Relaxed surfaces of ZnSc4N3 (P63/mmc)

Miller indices refer to the conventional cell with roughly a = 3.2 Å, c = 24.7 Å. A slab's termination, or an adsorbate's site, needn't be the most stable one. Unless it was free, the lattice is the bulk crystal's, which may come from another functional.

A (0001) slab with N added as an adsorbate (19 N, 24 Sc and 6 Zn atoms, net moment 3.9 μB), relaxed in RPBE with the first 39 atoms held:
49
Lattice="0 5.5902 0 -4.8412 2.7951 0 0 0 37.5276" pbc="T T F"
Zn -1.614 0.932 6.323
Zn -3.227 3.727 6.323
Zn 0 3.727 6.323
Sc 0 0 8.637
Sc -1.614 2.795 8.637
Sc -3.227 5.59 8.637
N -3.227 1.863 9.786
N 0 1.863 9.786
N -1.614 4.658 9.786
Sc -1.614 0.932 11.186
Sc -3.227 3.727 11.186
Sc 0 3.727 11.186
N 0 0 12.462
N -1.614 2.795 12.462
N -3.227 5.59 12.462
Sc -3.227 1.863 13.737
Sc 0 1.863 13.737
Sc -1.614 4.658 13.737
N -1.614 0.932 15.138
N -3.227 3.727 15.138
N 0 3.727 15.138
Sc 0 0 16.304
Sc -1.614 2.795 16.304
Sc -3.227 5.59 16.304
Zn -3.227 1.863 18.723
Zn 0 1.863 18.723
Zn -1.614 4.658 18.723
Sc 0 0 21.142
Sc -1.614 2.795 21.142
Sc -3.227 5.59 21.142
N -1.614 0.932 22.309
N -3.227 3.727 22.309
N 0 3.727 22.309
Sc -3.227 1.863 23.709
Sc 0 1.863 23.709
Sc -1.614 4.658 23.709
N 0 0 24.985
N -1.614 2.795 24.985
N -3.227 5.59 24.985
Sc -4.841 6.522 26.227
Sc -1.614 0.932 26.301
Sc -3.228 3.727 26.301
N -3.227 1.864 27.636
N -4.84 4.66 27.635
N -1.612 4.659 27.635
Sc -1.489 2.867 28.856
Sc -3.35 5.665 28.858
Sc -4.838 8.242 28.858
N -0.001 3.726 29.91

A (0001) slab with NSc2 beyond the crystal's formula (7 N, 10 Sc and 2 Zn atoms, net moment 2.6 μB), relaxed in r2SCAN:
19
Lattice="3.1897 0 0 -1.5948 2.7624 0 0 0 42.093" pbc="T T F"
Sc 0 1.842 7.536
N 0 0 8.664
Sc 1.595 0.921 10.037
N 0 1.842 11.341
Sc 0 0 12.547
Zn 1.595 0.921 14.882
Sc 0 0 17.233
N 0 1.842 18.405
Sc 1.595 0.921 19.779
N 0 0 21.046
Sc 0 1.842 22.314
N 1.595 0.921 23.688
Sc 0 0 24.86
Zn 0 1.842 27.211
Sc 0 0 29.546
N 1.595 0.921 30.752
Sc 0 1.842 32.056
N 0 0 33.429
Sc 1.595 0.921 34.557

A (0001) slab with N3Sc4 beyond the crystal's formula (9 N, 12 Sc and 2 Zn atoms, net moment 2.7 μB), relaxed in r2SCAN:
23
Lattice="3.1897 0 0 -1.5948 2.7624 0 0 0 47.1867" pbc="T T F"
Sc 0 0 7.478
N 0 1.842 8.591
Sc 1.595 0.921 10.002
N 0 0 11.248
Sc 0 1.842 12.525
N 1.595 0.921 13.891
Sc 0 0 15.068
Zn 0 1.842 17.42
Sc 0 0 19.778
N 1.595 0.921 20.951
Sc 0 1.842 22.325
N 0 0 23.593
Sc 1.595 0.921 24.861
N 0 1.842 26.236
Sc 0 0 27.409
Zn 1.595 0.921 29.767
Sc 0 0 32.119
N 0 1.842 33.295
Sc 1.595 0.921 34.661
N 0 0 35.938
Sc 0 1.842 37.185
N 1.595 0.921 38.596
Sc 0 0 39.708

A (0001) slab with N2Sc4Zn beyond the crystal's formula (8 N, 12 Sc and 3 Zn atoms, net moment 3 μB), relaxed in r2SCAN:
23
Lattice="3.1897 0 0 -1.5948 2.7624 0 0 0 49.3551" pbc="T T F"
Sc 0 1.842 7.607
N 1.595 0.921 8.773
Sc 0 0 10.074
Zn 0 1.842 12.358
Sc 0 0 14.7
N 1.595 0.921 15.866
Sc 0 1.842 17.244
N 0 0 18.509
Sc 1.595 0.921 19.78
N 0 1.842 21.151
Sc 0 0 22.327
Zn 1.595 0.921 24.678
Sc 0 0 27.029
N 0 1.842 28.204
Sc 1.595 0.921 29.576
N 0 0 30.846
Sc 0 1.842 32.111
N 1.595 0.921 33.489
Sc 0 0 34.655
Zn 0 1.842 36.997
Sc 0 0 39.281
N 1.595 0.921 40.582
Sc 0 1.842 41.748

A (0001) slab with Zn beyond the crystal's formula (6 N, 8 Sc and 3 Zn atoms, net moment 1.6 μB), relaxed in r2SCAN:
17
Lattice="3.1897 0 0 -1.5948 2.7624 0 0 0 39.5592" pbc="T T F"
Zn 1.595 0.921 7.585
Sc 0 0 9.816
N 0 1.842 10.973
Sc 1.595 0.921 12.352
N 0 0 13.615
Sc 0 1.842 14.885
N 1.595 0.921 16.256
Sc 0 0 17.432
Zn 0 1.842 19.78
Sc 0 0 22.128
N 1.595 0.921 23.303
Sc 0 1.842 24.674
N 0 0 25.944
Sc 1.595 0.921 27.207
N 0 1.842 28.586
Sc 0 0 29.743
Zn 1.595 0.921 31.974

A (0001) slab (18 N, 24 Sc and 6 Zn atoms, net moment 5.6 μB), relaxed in r2SCAN with the first 27 atoms held:
48
Lattice="5.5247 0 0 2.7624 4.7845 0 0 0 37.2081" pbc="T T F"
Sc 3.683 0 12.348
Sc 0.921 1.595 12.348
Sc 3.683 3.19 12.348
N 0 0 13.615
N 2.762 1.595 13.615
N 5.525 3.19 13.615
Sc 1.842 0 14.882
Sc 4.604 1.595 14.882
Sc 1.842 3.19 14.882
N 3.683 0 16.257
N 0.921 1.595 16.257
N 3.683 3.19 16.257
Sc 0 0 17.429
Sc 2.762 1.595 17.429
Sc 5.525 3.19 17.429
Zn 1.842 0 19.78
Zn 4.604 1.595 19.78
Zn 1.842 3.19 19.78
Sc 0 0 22.131
Sc 2.762 1.595 22.131
Sc 5.525 3.19 22.131
N 3.683 0 23.303
N 0.921 1.595 23.303
N 3.683 3.19 23.303
Sc 1.842 0 24.678
Sc 4.604 1.595 24.678
Sc 1.842 3.19 24.678
Zn 4.069 0.668 7.529
Zn 1.306 0.927 7.529
Zn 2.912 3.19 7.529
Sc 5.525 3.19 9.735
Sc 0 0 9.849
Sc 2.762 1.595 9.849
N 4.615 1.613 10.968
N 7.345 3.19 10.968
N 4.615 4.766 10.968
N 0 0 25.951
N 2.762 1.595 25.951
N 5.525 3.19 25.951
Sc 3.683 0 27.199
Sc 0.921 1.595 27.199
Sc 3.683 3.19 27.199
N 1.842 0 28.609
N 4.604 1.595 28.609
N 1.842 3.19 28.609
Sc 0 0 29.721
Sc 2.762 1.595 29.721
Sc 5.525 3.19 29.721
